Relaxed structures: Fm-3m Ac(100) on Fm-3m Al(100)

1 cell of Ac(100) on 2 of Al(100), with [01-1] along [001]; the film is strained by −0.6% and −0.6% in the plane and +0.8% along its normal. The learned potential PET-MAD placed the film on the substrate, for up to three pairs of terminations. DFT then relaxed up to 6 Å on each side of the interface, with the rest of the substrate held and the rest of the film rigid, and the same atoms of each slab alone.

The interface (Ac5Al12), relaxed in r2SCAN+rVV10:
17
Lattice="2.8127 2.8127 0 -2.8127 2.8127 0 0 0 38.4" pbc="T T F"
Al -1.409 4.216 7.483
Al 1.404 4.216 7.483
Al -0.002 2.811 9.512
Al 2.81 2.811 9.512
Al 1.406 1.406 11.526
Al 1.406 4.219 11.526
Al 0 0 13.614
Al 0 2.813 13.614
Al -1.405 1.407 15.605
Al -1.405 4.219 15.601
Al -2.811 2.813 17.6
Al 0.002 2.813 17.6
Ac -1.4 1.407 20.368
Ac -1.399 4.221 23.176
Ac -1.399 1.41 25.976
Ac 1.403 1.42 28.66
Ac -1.417 1.425 31.275

The strained slab of Fm-3m Ac(100) alone (Ac5), relaxed in r2SCAN+rVV10:
5
Lattice="2.8127 2.8127 0 -2.8127 2.8127 0 0 0 24" pbc="T T F"
Ac -1.377 1.407 6.57
Ac -1.378 4.22 9.234
Ac -1.377 1.406 11.984
Ac -1.388 4.229 14.668
Ac -1.395 1.422 17.284
